Relaxed surfaces of SrZrO3 (Pm-3m)

Miller indices refer to the conventional cell with roughly a = 4.2 Å. A slab's termination, or an adsorbate's site, needn't be the most stable one. Unless it was free, the lattice is the bulk crystal's, which may come from another functional.

A (110) slab (15 O, 5 Sr and 5 Zr atoms), relaxed in r2SCAN+rVV10 with the first 13 atoms held:
25
Lattice="4.1373 0 0 0 5.851 0 0 0 30.0274" pbc="T T F"
Zr 0 0 12.088
O 2.069 0 12.088
Sr 2.069 2.925 12.088
O 0 1.463 13.551
O 0 4.388 13.551
Sr 2.069 0 15.014
Zr 0 2.925 15.014
O 2.069 2.925 15.014
O 0 1.463 16.476
O 0 4.388 16.476
Zr 0 0 17.939
O 2.069 0 17.939
Sr 2.069 2.925 17.939
O 0 4.843 8.291
O 2.069 2.69 9.019
Sr 2.069 0.134 9.2
Zr 0 3.141 9.178
O 0 1.218 10.41
O 0 4.024 10.934
O 0 4.024 19.093
O 0 1.218 19.617
Sr 2.069 0.134 20.827
Zr 0 3.141 20.849
O 2.069 2.69 21.009
O 0 4.843 21.737

A (100) slab (12 O, 4 Sr and 4 Zr atoms), relaxed in r2SCAN+rVV10 with the first 10 atoms held:
20
Lattice="4.1373 0 0 0 4.1373 0 0 0 29.8804" pbc="T T F"
Zr 0 0 11.837
O 2.069 0 11.837
O 0 2.069 11.837
O 0 0 13.906
Sr 2.069 2.069 13.906
Zr 0 0 15.975
O 2.069 0 15.975
O 0 2.069 15.975
O 0 0 18.043
Sr 2.069 2.069 18.043
Zr 0 0 7.794
O 2.069 0 7.807
O 0 2.069 7.807
Sr 2.069 2.069 9.63
O 0 0 9.747
O 2.069 0 20.119
O 0 2.069 20.119
Zr 0 0 20.164
Sr 2.069 2.069 21.904
O 0 0 22.196

A (210) slab (18 O, 6 Sr and 6 Zr atoms), relaxed in r2SCAN+rVV10 with the first 10 atoms held:
30
Lattice="4.1373 0 0 0 9.2512 0 0 0 25.5763" pbc="T T F"
Sr 2.069 0.925 11.4
O 0 5.551 11.4
Zr 0 3.7 12.326
O 2.069 3.7 12.326
O 0 8.326 12.326
O 0 1.85 13.251
Sr 2.069 6.476 13.251
Zr 0 0 14.176
O 2.069 0 14.176
O 0 4.626 14.176
O 0 3.844 8.089
Sr 2.069 8.384 8.181
O 2.069 1.619 8.33
O 0 6.709 8.523
Zr 0 2.015 8.701
Sr 2.069 4.905 8.927
O 0 9.235 9.372
Zr 0 7.351 10.469
O 2.069 7.525 10.466
O 0 2.46 10.602
Sr 2.069 3.136 14.913
O 0 7.312 14.88
O 2.069 5.547 15.878
Zr 0 5.652 16.151
O 0 0.635 16.256
O 0 3.492 16.749
Sr 2.069 8.157 16.844
O 0 6.979 17.575
Zr 0 1.86 17.723
O 2.069 1.544 18.144

A (211) slab (21 O, 7 Sr and 7 Zr atoms), relaxed in r2SCAN+rVV10 with the first 13 atoms held:
35
Lattice="5.851 0 0 0 7.1659 0 0 0 27.2232" pbc="T T F"
Zr 2.925 0 11.923
O 0 3.583 11.923
Sr 2.925 3.583 11.923
O 1.463 5.972 12.767
O 4.388 5.972 12.767
Sr 0 1.194 13.612
O 2.925 1.194 13.612
Zr 0 4.777 13.612
O 1.463 3.583 14.456
O 4.388 3.583 14.456
Zr 2.925 2.389 15.301
O 0 5.972 15.301
Sr 2.925 5.972 15.301
O 2.828 5.952 7.405
Sr 3.058 0.832 8.583
Zr 3.077 4.603 8.673
O 5.538 0.804 8.859
O 4.88 3.965 9.205
O 1.86 3.095 9.273
Zr 0.033 2.293 10.085
O 2.851 5.858 10.228
Sr 0.054 6.019 10.418
O 4.1 1.43 11.022
O 1.231 1.039 11.23
O 1.231 1.35 15.993
O 4.1 0.958 16.201
Sr 0.054 3.535 16.805
O 2.851 3.696 16.995
Zr 0.033 0.095 17.139
O 4.88 5.59 18.018
O 1.86 6.459 17.95
O 5.538 1.585 18.364
Sr 3.058 1.556 18.64
Zr 3.077 4.952 18.55
O 2.828 3.603 19.818

A (100) slab (24 O, 8 Sr and 8 Zr atoms), relaxed in r2SCAN+rVV10 with the first 16 atoms held:
40
Lattice="4.1373 0 0 0 8.2745 0 0 0 31.949" pbc="T T F"
Zr 0 0 13.906
O 2.069 0 13.906
O 0 2.069 13.906
Zr 0 4.137 13.906
O 2.069 4.137 13.906
O 0 6.206 13.906
O 0 0 15.975
Sr 2.069 2.069 15.975
O 0 4.137 15.975
Sr 2.069 6.206 15.975
Zr 0 0 18.043
O 2.069 0 18.043
O 0 2.069 18.043
Zr 0 4.137 18.043
O 2.069 4.137 18.043
O 0 6.206 18.043
O 0 3.695 7.781
Sr 2.069 2.423 8.06
O 2.069 0.143 9.328
Zr 0 4.262 9.675
O 0 2.043 9.841
Zr 0 0.016 9.857
O 2.069 4.056 9.944
O 0 6.259 10.075
O 0 0.084 11.805
Sr 2.069 2.247 11.846
Sr 2.069 6.023 11.844
O 0 4.078 11.856
Sr 2.069 1.885 20.105
O 0 4.221 20.144
Sr 2.069 6.384 20.103
O 0 8.215 20.093
O 0 2.122 21.874
O 2.069 8.193 22.005
Zr 0 4.153 22.092
O 0 6.18 22.108
Zr 0 0.125 22.274
O 2.069 4.28 22.621
Sr 2.069 6.561 23.889
O 0 7.832 24.168

A (210) slab (36 O, 12 Sr and 12 Zr atoms), relaxed in r2SCAN+rVV10 with the first 24 atoms held:
60
Lattice="8.2745 0 0 0 9.2512 0 0 0 26.5014" pbc="T T F"
O 0 0 11.4
O 4.137 0 11.4
Sr 2.069 4.626 11.4
Sr 6.206 4.626 11.4
O 0 2.775 12.326
O 4.137 2.775 12.326
Zr 0 7.401 12.326
O 2.069 7.401 12.326
Zr 4.137 7.401 12.326
O 6.206 7.401 12.326
Sr 2.069 0.925 13.251
Sr 6.206 0.925 13.251
O 0 5.551 13.251
O 4.137 5.551 13.251
Zr 0 3.7 14.176
O 2.069 3.7 14.176
Zr 4.137 3.7 14.176
O 6.206 3.7 14.176
O 0 8.326 14.176
O 4.137 8.326 14.176
O 0 1.85 15.101
O 4.137 1.85 15.101
Sr 2.069 6.476 15.101
Sr 6.206 6.476 15.101
O 2.238 5.226 8.027
Sr 2.047 2.59 8.105
O 0.338 7.509 8.152
O 6.166 5.821 8.432
Zr 0.008 5.702 8.631
O 3.761 0.903 8.67
O 0.308 0.999 8.696
Zr 4.129 5.481 8.718
Sr 6.712 8.691 9.173
O 0.255 3.782 9.486
O 4.17 3.81 9.64
Sr 2.016 8.588 9.632
O 3.844 6.545 10.305
Zr 4.195 1.767 10.431
Zr 0.01 1.946 10.431
O 6.24 1.823 10.516
O 0.022 6.246 10.539
O 2.105 1.993 10.65
O 6.243 9.108 15.852
O 2.102 0.027 15.986
O 4.159 4.856 15.962
Zr 0.057 0.083 16.071
Zr 4.147 9.155 16.071
O 7.982 4.556 16.196
Sr 6.153 2.514 16.87
O 0.033 7.292 16.862
O 4.392 7.32 17.016
Sr 2.575 2.411 17.329
O 4.445 0.851 17.806
O 7.898 0.947 17.832
Zr 8.267 5.62 17.784
Zr 4.145 5.399 17.87
O 2.028 5.28 18.069
O 4.476 3.593 18.35
Sr 6.185 8.511 18.396
O 6.376 5.876 18.474

A (100) slab (18 O, 6 Sr and 6 Zr atoms), relaxed in r2SCAN+rVV10 with the first 10 atoms held:
30
Lattice="4.1373 0 0 0 4.1373 0 0 0 38.1549" pbc="T T F"
Zr 0 0 15.975
O 2.069 0 15.975
O 0 2.069 15.975
O 0 0 18.043
Sr 2.069 2.069 18.043
Zr 0 0 20.112
O 2.069 0 20.112
O 0 2.069 20.112
O 0 0 22.18
Sr 2.069 2.069 22.18
Zr 0 0 7.807
O 2.069 0 7.818
O 0 2.069 7.818
Sr 2.069 2.069 9.636
O 0 0 9.759
O 2.069 0 11.848
O 0 2.069 11.848
Zr 0 0 11.856
O 0 0 13.903
Sr 2.069 2.069 13.88
Zr 0 0 24.258
O 2.069 0 24.251
O 0 2.069 24.251
O 0 0 26.318
Sr 2.069 2.069 26.254
Zr 0 0 28.443
O 2.069 0 28.388
O 0 2.069 28.388
Sr 2.069 2.069 30.165
O 0 0 30.469

A (110) slab (21 O, 7 Sr and 7 Zr atoms), relaxed in r2SCAN+rVV10 with the first 13 atoms held:
35
Lattice="4.1373 0 0 0 5.851 0 0 0 35.8784" pbc="T T F"
Sr 2.069 0 15.014
Zr 0 2.925 15.014
O 2.069 2.925 15.014
O 0 1.463 16.476
O 0 4.388 16.476
Zr 0 0 17.939
O 2.069 0 17.939
Sr 2.069 2.925 17.939
O 0 1.463 19.402
O 0 4.388 19.402
Sr 2.069 0 20.865
Zr 0 2.925 20.865
O 2.069 2.925 20.865
O 0 4.766 8.332
Sr 2.069 0.094 9.142
O 2.069 2.674 9.107
Zr 0 3.098 9.288
O 0 1.112 10.333
O 0 3.964 11.06
Zr 0 0.026 12.058
O 2.069 5.75 12.086
Sr 2.069 3.012 12.238
O 0 1.658 13.349
O 0 4.617 13.771
O 0 4.617 22.107
O 0 1.658 22.53
Sr 2.069 3.012 23.64
Zr 0 0.026 23.821
O 2.069 5.75 23.792
O 0 3.964 24.819
O 0 1.112 25.545
Zr 0 3.098 26.591
Sr 2.069 0.094 26.736
O 2.069 2.674 26.772
O 0 4.766 27.546
